Relaxed structures: Pm-3m SrTiO3(110) on Fdd2 Au2O3(110)

3 cells of SrTiO3(110) on 2 of Au2O3(110), with [001] along [001]; the film is strained by +0.4% and −1.4% in the plane and +0.4% along its normal. The learned potential PET-MAD placed the film on the substrate, for up to three pairs of terminations. DFT then relaxed up to 6 Å on each side of the interface, with the rest of the substrate held and the rest of the film rigid, and the same atoms of each slab alone.

The interface (48 Au, 135 O, 21 Sr and 21 Ti atoms), relaxed in r2SCAN+rVV10:
225
Lattice="3.8468 0 0 0 16.63 0 0 0 57.6" pbc="T T F"
O 0.167 3.611 6.844
O 0.167 11.926 6.844
Au 0.316 5.36 7.744
Au 0.316 13.675 7.744
O 3.359 1.013 7.986
O 3.359 9.328 7.986
Au 2.754 2.865 8.164
O 2.236 5.011 8.208
Au 2.754 11.18 8.164
O 2.236 13.326 8.208
O 0.481 6.811 9.229
O 0.481 15.126 9.229
Au 0.859 0.483 9.351
Au 0.859 8.798 9.351
O 1.38 2.389 9.611
O 1.38 10.704 9.611
Au 1.891 5.619 10.166
Au 1.891 13.934 10.166
O 2.157 0.024 10.795
O 3.134 4.237 10.805
O 2.157 8.339 10.795
O 3.134 12.552 10.805
Au 1.898 2.879 11.52
Au 1.898 11.194 11.52
O 1.437 6.025 12.068
O 1.437 14.34 12.068
O 0.482 1.623 12.341
Au 0.94 7.958 12.281
O 0.482 9.938 12.341
Au 0.94 16.273 12.281
O 2.405 3.504 13.386
Au 2.864 5.484 13.446
O 2.405 11.819 13.386
Au 2.864 13.799 13.446
O 3.367 7.418 13.683
O 3.367 15.733 13.683
Au 3.825 2.235 14.191
Au 3.825 10.55 14.191
O 1.222 0.893 14.902
O 0.26 5.05 14.902
O 1.222 9.208 14.902
O 0.26 13.365 14.902
Au 3.825 7.865 15.613
Au 3.825 16.18 15.613
O 3.367 2.683 16.121
O 3.367 10.998 16.121
Au 2.864 4.617 16.358
O 2.405 6.597 16.418
Au 2.864 12.932 16.358
O 2.405 14.912 16.418
O 0.482 0.162 17.463
Au 0.94 2.143 17.522
O 0.482 8.477 17.463
Au 0.94 10.458 17.522
O 1.444 4.077 17.759
O 1.444 12.392 17.759
Au 1.902 7.209 18.267
Au 1.902 15.524 18.267
O 2.184 1.709 18.978
O 3.146 5.867 18.978
O 2.184 10.024 18.978
O 3.146 14.182 18.978
Au 1.902 4.524 19.69
Au 1.902 12.839 19.69
O 1.444 7.656 20.198
O 1.444 15.971 20.198
Au 0.94 1.275 20.435
Au 0.94 9.59 20.435
O 0.482 3.256 20.494
O 0.482 11.571 20.494
O 2.405 5.136 21.539
O 2.405 13.451 21.539
Au 2.864 7.116 21.599
Au 2.864 15.431 21.599
O 3.367 0.735 21.836
O 3.367 9.05 21.836
Au 3.825 3.868 22.344
Au 3.825 12.183 22.344
O 1.222 2.525 23.055
O 0.26 6.683 23.055
O 1.222 10.84 23.055
O 0.26 14.998 23.055
Au 3.825 1.183 23.766
Au 3.825 9.498 23.766
O 3.367 4.315 24.274
O 3.367 12.63 24.274
Au 2.864 6.249 24.511
Au 2.864 14.564 24.511
O 2.405 8.229 24.571
O 2.405 16.544 24.571
O 0.467 1.788 25.616
O 0.506 10.092 25.601
Au 0.961 12.07 25.634
Au 0.927 3.768 25.704
O 1.43 14.007 25.876
O 1.469 5.684 25.953
Au 1.877 0.516 26.424
Au 1.923 8.825 26.418
O 2.224 11.608 27.048
O 3.16 7.494 27.12
O 3.12 15.808 27.12
O 2.133 3.297 27.167
Au 1.889 14.439 27.792
Au 1.936 6.18 27.886
O 1.477 9.262 28.347
O 1.383 0.916 28.361
Au 0.907 11.207 28.468
O 0.443 13.134 28.545
Au 0.93 2.848 28.657
O 0.498 4.807 28.686
O 2.475 15.058 29.603
Au 2.978 0.391 29.745
O 2.552 6.978 29.67
O 3.234 10.945 29.703
Au 2.91 9.04 29.808
O 3.568 2.211 30.159
Au 3.812 13.782 30.406
Au 0.001 5.634 30.453
O 0.183 9.327 31.529
O 0.655 12.335 31.587
O 0.559 4.167 31.698
O 0.077 6.776 32.023
O 0.016 14.854 32.024
O 2.093 0.113 32.741
Ti 0.236 10.807 32.665
Sr 2.289 2.744 32.841
Sr 2.12 8.098 33.011
O 2.244 10.875 32.992
Ti 0.258 16.393 33.143
Sr 2.111 13.549 33.181
Ti 0.374 5.366 33.266
O 2.223 5.333 33.392
O 0.187 1.312 34.206
O 0.305 9.502 34.334
O 0.246 12.376 34.431
O 0.24 3.902 34.477
O 0.29 15.271 34.544
O 0.327 6.734 34.611
Sr 2.195 10.867 35.669
Ti 0.279 2.584 35.811
Ti 0.268 8.207 35.797
O 2.182 13.75 35.806
O 2.166 2.501 35.853
Sr 2.223 5.412 35.926
O 2.215 8.206 35.851
Ti 0.252 13.603 35.865
Sr 2.193 16.448 35.941
O 0.255 1.142 37.158
O 0.255 3.947 37.207
O 0.283 9.579 37.189
O 0.263 12.315 37.207
O 0.276 6.777 37.266
O 0.26 15.047 37.258
Sr 2.191 2.591 38.599
Ti 0.267 5.362 38.599
O 2.191 5.362 38.599
Sr 2.191 8.134 38.599
Ti 0.267 10.905 38.599
O 2.191 10.905 38.599
Sr 2.191 13.677 38.599
Ti 0.267 16.449 38.599
O 2.191 16.449 38.599
O 0.267 1.205 39.984
O 0.267 3.976 39.984
O 0.267 6.748 39.984
O 0.267 9.52 39.984
O 0.267 12.291 39.984
O 0.267 15.063 39.984
Ti 0.267 2.591 41.369
O 2.191 2.591 41.369
Sr 2.191 5.362 41.369
Ti 0.267 8.134 41.369
O 2.191 8.134 41.369
Sr 2.191 10.905 41.369
Ti 0.267 13.677 41.369
O 2.191 13.677 41.369
Sr 2.191 16.449 41.369
O 0.267 1.205 42.755
O 0.267 3.976 42.755
O 0.267 6.748 42.755
O 0.267 9.52 42.755
O 0.267 12.291 42.755
O 0.267 15.063 42.755
Sr 2.191 2.591 44.14
Ti 0.267 5.362 44.14
O 2.191 5.362 44.14
Sr 2.191 8.134 44.14
Ti 0.267 10.905 44.14
O 2.191 10.905 44.14
Sr 2.191 13.677 44.14
Ti 0.267 16.449 44.14
O 2.191 16.449 44.14
O 0.267 1.205 45.525
O 0.267 3.976 45.525
O 0.267 6.748 45.525
O 0.267 9.52 45.525
O 0.267 12.291 45.525
O 0.267 15.063 45.525
Ti 0.267 2.518 46.919
O 2.191 2.614 46.915
Sr 2.192 5.324 46.881
Ti 0.267 8.061 46.919
O 2.191 8.157 46.915
Sr 2.192 10.867 46.881
Ti 0.267 13.604 46.919
O 2.191 13.7 46.915
Sr 2.192 16.41 46.881
O 0.269 4.125 48.178
O 0.269 9.669 48.178
O 0.269 15.212 48.178
O 0.267 1.345 48.385
O 0.267 6.888 48.385
O 0.267 12.431 48.385
Sr 2.191 2.48 49.649
Sr 2.191 8.023 49.649
Sr 2.191 13.567 49.649
Ti 0.268 5.056 49.734
Ti 0.268 10.599 49.734
Ti 0.268 16.143 49.734
O 2.192 5.523 49.882
O 2.192 11.067 49.882
O 2.192 16.61 49.882
O 0.268 3.644 50.752
O 0.268 9.187 50.752
O 0.268 14.73 50.752

The strained slab of Pm-3m SrTiO3(110) alone (63 O, 21 Sr and 21 Ti atoms), relaxed in r2SCAN+rVV10:
105
Lattice="3.8468 0 0 0 16.63 0 0 0 32" pbc="T T F"
O 0.209 3.638 6.637
O 0.209 9.181 6.637
O 0.209 14.725 6.637
O 2.133 5.499 7.516
O 2.132 11.043 7.516
O 2.133 16.586 7.516
Sr 2.133 2.467 7.706
Ti 0.209 5.048 7.657
Sr 2.133 8.01 7.706
Ti 0.209 10.591 7.657
Sr 2.133 13.553 7.706
Ti 0.209 16.135 7.657
O 0.209 1.335 8.956
O 0.209 6.879 8.956
O 0.209 12.422 8.956
O 0.209 4.114 9.216
O 0.209 9.657 9.216
O 0.209 15.201 9.216
Ti 0.208 2.484 10.441
O 2.133 2.586 10.446
Ti 0.208 8.027 10.441
O 2.132 8.129 10.446
Ti 0.208 13.571 10.441
O 2.132 13.672 10.446
Sr 2.132 5.292 10.489
Sr 2.132 10.835 10.49
Sr 2.132 16.379 10.489
O 0.209 1.136 11.793
O 0.209 6.68 11.793
O 0.209 12.223 11.793
O 0.209 3.913 11.885
O 0.209 9.456 11.885
O 0.209 15 11.885
Sr 2.132 2.526 13.223
Ti 0.209 5.297 13.223
O 2.132 5.297 13.223
Sr 2.132 8.069 13.223
Ti 0.209 10.841 13.223
O 2.132 10.841 13.223
Sr 2.132 13.612 13.223
Ti 0.209 16.384 13.223
O 2.132 16.384 13.223
O 0.209 1.14 14.608
O 0.209 3.912 14.608
O 0.209 6.683 14.608
O 0.209 9.455 14.608
O 0.209 12.227 14.608
O 0.209 14.998 14.608
Ti 0.209 2.526 15.993
O 2.132 2.526 15.993
Sr 2.132 5.297 15.993
Ti 0.209 8.069 15.993
O 2.132 8.069 15.993
Sr 2.132 10.841 15.993
Ti 0.209 13.612 15.993
O 2.132 13.612 15.993
Sr 2.132 16.384 15.993
O 0.209 1.14 17.378
O 0.209 3.912 17.378
O 0.209 6.683 17.378
O 0.209 9.455 17.378
O 0.209 12.227 17.378
O 0.209 14.998 17.378
Sr 2.132 2.526 18.764
Ti 0.209 5.297 18.764
O 2.132 5.297 18.764
Sr 2.132 8.069 18.764
Ti 0.209 10.841 18.764
O 2.132 10.841 18.764
Sr 2.132 13.612 18.764
Ti 0.209 16.384 18.764
O 2.132 16.384 18.764
O 0.209 1.14 20.149
O 0.209 3.912 20.149
O 0.209 6.683 20.149
O 0.209 9.455 20.149
O 0.209 12.227 20.149
O 0.209 14.998 20.149
Ti 0.208 2.453 21.543
O 2.132 2.549 21.539
Sr 2.133 5.259 21.505
Ti 0.208 7.996 21.543
O 2.132 8.092 21.539
Sr 2.133 10.802 21.505
Ti 0.208 13.539 21.543
O 2.132 13.635 21.539
Sr 2.133 16.345 21.505
O 0.211 4.06 22.802
O 0.211 9.604 22.802
O 0.211 15.147 22.802
O 0.209 1.28 23.009
O 0.209 6.823 23.009
O 0.209 12.367 23.009
Sr 2.132 2.415 24.273
Sr 2.132 7.958 24.273
Sr 2.132 13.502 24.273
Ti 0.209 4.991 24.358
Ti 0.209 10.534 24.358
Ti 0.209 16.078 24.358
O 2.134 5.458 24.506
O 2.134 11.002 24.506
O 2.134 16.545 24.506
O 0.209 3.579 25.376
O 0.209 9.122 25.376
O 0.209 14.666 25.376
